Relaxed surfaces of Ca2CrH6 (Fm-3m)

Miller indices refer to the conventional cell with roughly a = 7.2 Å. A slab's termination, or an adsorbate's site, needn't be the most stable one. Unless it was free, the lattice is the bulk crystal's, which may come from another functional.

A (111) slab (12 Ca, 6 Cr and 36 H atoms, net moment 12 μB), relaxed in r2SCAN:
54
Lattice="5.1326 0 0 0 8.7178 0 0 0 25.3919" pbc="T T F"
H 0 1.216 7.56
H 2.566 5.575 7.56
Ca 2.566 1.186 7.711
H 1.252 3.384 7.65
H 3.881 3.384 7.65
Ca 0 5.544 7.711
H 1.314 7.742 7.65
H 3.818 7.742 7.65
Cr 0 2.624 8.552
Cr 2.566 6.983 8.552
H 1.207 1.904 9.541
H 3.925 1.904 9.541
H 1.359 6.263 9.541
H 3.774 6.263 9.541
H 0 4.002 9.582
Ca 2.566 4.058 9.591
Ca 0 8.417 9.591
H 2.566 8.361 9.582
H 1.215 0.365 11.722
H 3.917 0.365 11.722
Ca 0 2.577 11.67
H 2.566 2.625 11.69
H 1.351 4.724 11.722
H 3.781 4.724 11.722
Ca 2.566 6.936 11.67
H 0 6.984 11.69
Cr 2.566 4.011 12.696
Cr 0 8.37 12.696
H 0 1.039 13.702
Ca 2.566 1.087 13.722
H 1.351 3.299 13.67
H 3.781 3.299 13.67
Ca 0 5.446 13.722
H 2.566 5.398 13.702
H 1.215 7.658 13.67
H 3.917 7.658 13.67
H 0 4.02 15.81
Ca 2.566 3.964 15.801
Ca 0 8.323 15.801
H 2.566 8.379 15.81
H 1.359 1.76 15.851
H 3.774 1.76 15.851
H 1.207 6.119 15.851
H 3.925 6.119 15.851
Cr 2.566 1.04 16.84
Cr 0 5.399 16.84
H 1.314 0.28 17.742
H 3.818 0.28 17.742
Ca 0 2.478 17.681
H 1.252 4.639 17.742
H 3.881 4.639 17.742
Ca 2.566 6.837 17.681
H 2.566 2.448 17.832
H 0 6.807 17.832

A (331) slab (28 Ca, 14 Cr and 84 H atoms, net moment 28 μB), relaxed in r2SCAN:
126
Lattice="5.1326 0 0 0 21.7545 0 0 0 29.0082" pbc="T T F"
H 1.209 1.66 7.626
H 3.924 1.66 7.626
Ca 0 21.484 8.393
H 2.566 21.521 8.387
Cr 2.566 1.457 8.655
Ca 0 3.033 9.129
H 2.566 3.112 9.116
H 1.243 19.546 9.239
H 3.89 19.546 9.239
H 1.214 8.764 9.369
H 3.919 8.764 9.369
H 1.355 1.188 9.855
H 3.778 1.188 9.855
H 2.566 6.812 10.043
Ca 0 6.853 10.054
H 0 17.547 10.076
Ca 2.566 17.596 10.191
Cr 2.566 8.49 10.394
Cr 0 19.237 10.388
H 1.227 4.707 10.666
H 3.905 4.707 10.666
H 0 20.923 10.74
Ca 2.566 20.952 10.773
Ca 0 10.054 10.933
H 2.566 10.12 10.93
H 1.32 15.636 11.021
H 3.813 15.636 11.021
H 0 2.746 11.478
Ca 2.566 2.739 11.538
H 1.351 8.175 11.578
H 3.781 8.175 11.578
H 1.21 18.999 11.584
H 3.923 18.999 11.584
Cr 0 4.433 11.831
H 2.566 13.619 11.803
Ca 0 13.758 11.93
Cr 2.566 15.303 12.157
H 0 6.095 12.288
H 1.358 0.661 12.424
H 3.775 0.661 12.424
Ca 2.566 6.09 12.371
H 1.221 11.604 12.519
H 3.912 11.604 12.519
Ca 0 17.035 12.54
H 2.566 16.977 12.539
H 1.19 4.148 13.035
H 3.942 4.148 13.035
H 2.566 20.466 13.249
H 0 9.63 13.268
Ca 2.566 9.616 13.315
Ca 0 20.437 13.274
H 1.365 15.035 13.353
H 3.768 15.035 13.353
Cr 2.566 0.389 13.607
Cr 0 11.303 13.68
Ca 0 2.12 13.971
H 2.566 2.068 13.959
H 1.375 7.528 14.134
H 3.758 7.528 14.134
H 0 12.96 14.155
Ca 2.566 12.958 14.206
H 1.215 18.402 14.227
H 3.917 18.402 14.227
H 1.351 0.116 14.781
H 3.782 0.116 14.781
Ca 0 5.56 14.802
H 2.566 5.558 14.854
H 1.192 10.99 14.874
H 3.941 10.99 14.874
Ca 2.566 16.398 15.037
H 0 16.45 15.049
Cr 2.566 7.215 15.328
Cr 0 18.129 15.401
H 1.202 3.484 15.655
H 3.931 3.484 15.655
Ca 0 8.903 15.693
H 2.566 8.888 15.741
Ca 2.566 19.836 15.734
H 0 19.806 15.759
H 1.376 14.37 15.974
H 3.757 14.37 15.974
H 0 1.541 16.469
Ca 2.566 1.483 16.468
H 1.346 6.914 16.489
H 3.787 6.914 16.489
Ca 0 12.428 16.638
H 1.209 17.858 16.584
H 3.924 17.858 16.584
H 2.566 12.424 16.72
Cr 0 3.215 16.851
Ca 2.566 4.76 17.078
H 0 4.899 17.205
Cr 2.566 14.085 17.178
H 1.215 10.344 17.43
H 3.918 10.344 17.43
H 1.357 21.274 17.425
H 3.776 21.274 17.425
Ca 0 15.779 17.471
H 2.566 15.772 17.531
H 1.247 2.882 17.987
H 3.886 2.882 17.987
H 0 8.399 18.079
Ca 2.566 8.465 18.076
Ca 0 19.32 18.235
H 1.339 13.811 18.342
H 3.794 13.811 18.342
H 2.566 19.35 18.268
Cr 0 10.028 18.614
Cr 2.566 21.035 18.62
Ca 0 0.922 18.817
H 2.566 0.971 18.932
H 0 11.706 18.965
Ca 2.566 11.665 18.954
H 1.212 17.33 19.154
H 3.921 17.33 19.154
H 1.352 9.755 19.639
H 3.78 9.755 19.639
H 1.323 20.727 19.769
H 3.809 20.727 19.769
H 0 15.407 19.892
Ca 2.566 15.485 19.879
Cr 0 17.062 20.353
H 0 18.752 20.621
Ca 2.566 18.789 20.615
H 1.358 16.858 21.383
H 3.775 16.858 21.383

A (110) slab (12 Ca, 6 Cr and 36 H atoms, net moment 12 μB), relaxed in r2SCAN:
54
Lattice="5.1326 0 0 0 7.0468 0 0 0 30.27" pbc="T T F"
H 1.215 3.523 7.721
H 3.917 3.523 7.721
Cr 2.566 3.523 8.78
H 2.566 1.814 8.878
Ca 0 1.881 8.901
Ca 0 5.165 8.901
H 2.566 5.233 8.878
H 1.229 0 10.04
H 3.904 0 10.04
H 1.356 3.523 10.009
H 3.776 3.523 10.009
Cr 0 0 11.229
H 0 1.719 11.268
Ca 2.566 1.722 11.344
H 0 5.328 11.268
Ca 2.566 5.325 11.344
H 1.188 0 12.467
H 3.944 0 12.467
H 1.355 3.523 12.644
H 3.778 3.523 12.644
Ca 0 1.768 13.864
H 2.566 1.801 13.856
Cr 2.566 3.523 13.853
H 2.566 5.246 13.856
Ca 0 5.279 13.864
H 1.358 3.523 15.066
H 3.775 3.523 15.066
H 1.208 0 15.204
H 3.924 0 15.204
Cr 0 0 16.417
H 0 1.722 16.414
Ca 2.566 1.755 16.406
H 0 5.325 16.414
Ca 2.566 5.291 16.406
H 1.212 0 17.626
H 3.921 0 17.626
H 1.378 3.523 17.803
H 3.755 3.523 17.803
Ca 0 1.801 18.926
Ca 0 5.245 18.926
H 2.566 1.804 19.002
Cr 2.566 3.523 19.041
H 2.566 5.243 19.002
H 1.338 3.523 20.23
H 3.795 3.523 20.23
H 1.21 0 20.262
H 3.923 0 20.262
Ca 2.566 1.642 21.369
H 0 1.709 21.392
H 0 5.337 21.392
Ca 2.566 5.405 21.369
Cr 0 0 21.49
H 1.351 0 22.549
H 3.782 0 22.549
